Relaxed surfaces of MgTe (P63mc)

Miller indices refer to the conventional cell with roughly a = 4.5 Å, c = 7.4 Å. A slab's termination, or an adsorbate's site, needn't be the most stable one. Unless it was free, the lattice is the bulk crystal's, which may come from another functional.

A (10-10) slab (6 Mg and 6 Te atoms), relaxed in r2SCAN:
12
Lattice="4.5798 0 0 0 7.4486 0 0 0 23.5744" pbc="T T F"
Te 2.29 2.852 6.936
Mg 2.29 0.344 7.837
Mg 0 3.554 8.33
Te 0 6.422 8.544
Te 0 2.672 11.043
Mg 0 7.311 11.223
Mg 2.29 3.587 12.351
Te 2.29 6.396 12.531
Te 2.29 2.697 15.031
Mg 2.29 7.279 15.244
Mg 0 4.068 15.737
Te 0 6.577 16.638

A (10-10) slab with H added as an adsorbate (1 H, 12 Mg and 12 Te atoms, net moment 1 μB), relaxed in r2SCAN with the first 12 atoms held:
25
Lattice="4.5798 7.4486 0 -4.5798 7.4486 0 0 0 23.5744" pbc="T T F"
Te -2.29 10.301 5.686
Te 2.29 10.301 5.686
Mg -2.29 7.792 6.587
Mg 2.29 7.792 6.587
Mg 0 3.554 7.08
Mg 0 11.003 7.08
Te 0 6.422 7.294
Te 0 13.87 7.294
Te 0 2.672 9.793
Te 0 10.121 9.793
Mg 0 7.311 9.973
Mg 0 14.76 9.973
Mg -2.256 11.027 11.162
Mg 2.257 11.043 11.224
Te -2.31 6.403 11.255
Te 2.291 6.387 11.258
H -0.231 3.856 11.888
Te -2.313 10.089 13.79
Te 2.119 10.069 13.85
Mg -0.105 4.073 13.98
Mg -2.341 7.245 13.992
Mg 2.216 7.227 13.999
Mg -0.097 11.506 14.576
Te -0.068 6.413 15.303
Te -0.061 14.037 15.388

A (10-10) slab with H added as an adsorbate (1 H, 12 Mg and 12 Te atoms), relaxed in r2SCAN with the first 12 atoms held:
25
Lattice="4.5798 7.4486 0 -4.5798 7.4486 0 0 0 23.5744" pbc="T T F"
Te -2.29 10.301 5.686
Te 2.29 10.301 5.686
Mg -2.29 7.792 6.587
Mg 2.29 7.792 6.587
Mg 0 3.554 7.08
Mg 0 11.003 7.08
Te 0 6.422 7.294
Te 0 13.87 7.294
Te 0 2.672 9.793
Te 0 10.121 9.793
Mg 0 7.311 9.973
Mg 0 14.76 9.973
Mg 2.29 10.965 11.149
Mg -2.29 11.089 11.071
Te -2.29 6.338 11.226
Te 2.29 6.442 11.332
Te -2.289 10.167 13.724
Mg -2.289 7.332 13.847
Te 2.291 10.137 13.854
Mg 2.289 7.271 14.095
Mg 0.036 4.097 14.514
Mg -0.033 11.544 14.514
H 2.293 5.73 15.128
Te -0.182 6.584 15.458
Te 0.184 14.032 15.457

A (10-10) slab with H added as an adsorbate (1 H, 12 Mg and 12 Te atoms, net moment 1 μB), relaxed in r2SCAN with the first 12 atoms held:
25
Lattice="4.5798 7.4486 0 -4.5798 7.4486 0 0 0 23.5744" pbc="T T F"
Te -2.29 10.301 5.686
Te 2.29 10.301 5.686
Mg -2.29 7.792 6.587
Mg 2.29 7.792 6.587
Mg 0 3.554 7.08
Mg 0 11.003 7.08
Te 0 6.422 7.294
Te 0 13.87 7.294
Te 0 2.672 9.793
Te 0 10.121 9.793
Mg 0 7.311 9.973
Mg 0 14.76 9.973
Mg -2.299 11.018 11.116
Mg 2.284 11.014 11.125
Te 2.305 6.388 11.228
Te -2.288 6.386 11.325
H 0.591 5.682 13.49
Te -2.37 10.093 13.796
Te 2.242 10.066 13.791
Mg 2.081 7.132 13.978
Mg -2.492 7.265 14.039
Mg -0.066 4.115 14.405
Mg -0.056 11.426 14.468
Te -0.198 13.927 15.395
Te -0.242 6.596 15.608

A (10-10) slab with H added as an adsorbate (1 H, 12 Mg and 12 Te atoms, net moment 1 μB), relaxed in r2SCAN with the first 12 atoms held:
25
Lattice="4.5798 7.4486 0 -4.5798 7.4486 0 0 0 23.5744" pbc="T T F"
Te -2.29 10.301 5.686
Te 2.29 10.301 5.686
Mg -2.29 7.792 6.587
Mg 2.29 7.792 6.587
Mg 0 3.554 7.08
Mg 0 11.003 7.08
Te 0 6.422 7.294
Te 0 13.87 7.294
Te 0 2.672 9.793
Te 0 10.121 9.793
Mg 0 7.311 9.973
Mg 0 14.76 9.973
Mg -2.287 11.032 11.109
Mg 2.287 11.032 11.109
Te -2.289 6.391 11.283
Te 2.289 6.39 11.283
Te -2.427 10.118 13.766
Te 2.425 10.118 13.767
Mg -2.468 7.253 13.981
Mg 2.467 7.252 13.98
Mg -0.001 4.205 14.496
Mg -0.001 10.944 14.867
Te 0 6.886 15.33
Te -0.001 13.651 15.413
H 0 8.975 15.703
